Relaxed point defects in Fe4AlSi3 (P4/mmm)

Each is one defect in a periodic cell, named by the atoms that it adds and removes. Nearby atoms may have rearranged, and its site needn't be the most stable one. Unless it was free, the lattice is the bulk crystal's, which may come from another functional.

One interstitial F atom (Al8FFe32Si24), relaxed in r2SCAN with the lattice free:
65
Lattice="-7.8292 -0.006 -5.581 0.006 7.762 5.5811 0.006 7.762 -5.581" pbc="T T T"
Fe -5.878 7.794 -9.729
Si -3.911 7.756 -8.372
Si -5.849 9.701 -8.331
Fe -5.862 7.737 -7.021
F -7.476 2.211 -5.584
Al -3.902 3.905 -5.584
Si -5.854 5.808 -5.584
Si -1.963 5.836 -5.584
Al -3.924 7.749 -5.584
Si -5.901 9.701 -5.584
Si -2.14 9.691 -5.584
Fe -1.965 3.905 -4.15
Fe -1.955 7.785 -4.152
Fe -5.859 11.663 -4.154
Fe -3.868 1.939 -4.132
Fe -5.854 3.874 -4.115
Fe -3.908 5.825 -4.135
Fe 0.001 5.832 -4.145
Fe -5.862 7.736 -4.147
Fe -3.946 9.7 -4.137
Fe -1.949 11.614 -4.147
Fe -3.908 13.583 -4.138
Fe -0.044 9.676 -3.805
Si -3.91 3.887 -2.786
Si -5.869 5.825 -2.785
Si -1.956 5.822 -2.796
Si -3.911 7.756 -2.796
Si -5.849 9.701 -2.837
Si -3.904 11.649 -2.8
Si -5.863 13.587 -2.802
Si -0.006 7.722 -2.74
Si -1.986 9.696 -2.742
Si 0.003 11.682 -2.742
Fe -3.952 1.938 -1.45
Fe 0.003 5.823 -1.452
Fe -3.862 9.701 -1.455
Fe -5.848 11.636 -1.472
Fe -3.902 13.587 -1.452
Fe -5.865 3.901 -1.432
Fe -1.955 3.852 -1.44
Fe -3.914 5.821 -1.448
Fe -1.965 7.734 -1.433
Fe -5.878 7.794 -1.439
Fe 0.003 9.702 -1.367
Fe -1.959 11.667 -1.436
Al -3.926 3.889 -0.003
Al -0.024 4.014 -0.003
Si -5.868 5.83 -0.003
Si -1.972 5.813 -0.003
Al -3.893 7.734 -0.003
Al 0.004 7.752 -0.003
Si -5.556 9.677 -0.003
Si -1.911 9.703 -0.003
Al 0.005 11.657 -0.003
Al -0.007 15.49 -0.003
Fe 0.003 5.823 1.446
Fe -1.965 7.734 1.427
Fe 0.003 9.702 1.362
Si -0.006 7.722 2.734
Si -1.986 9.696 2.737
Si 0.003 11.682 2.736
Si -1.956 5.822 2.79
Fe -0.044 9.676 3.8
Fe 0.001 5.832 4.139
Fe -1.955 7.785 4.147
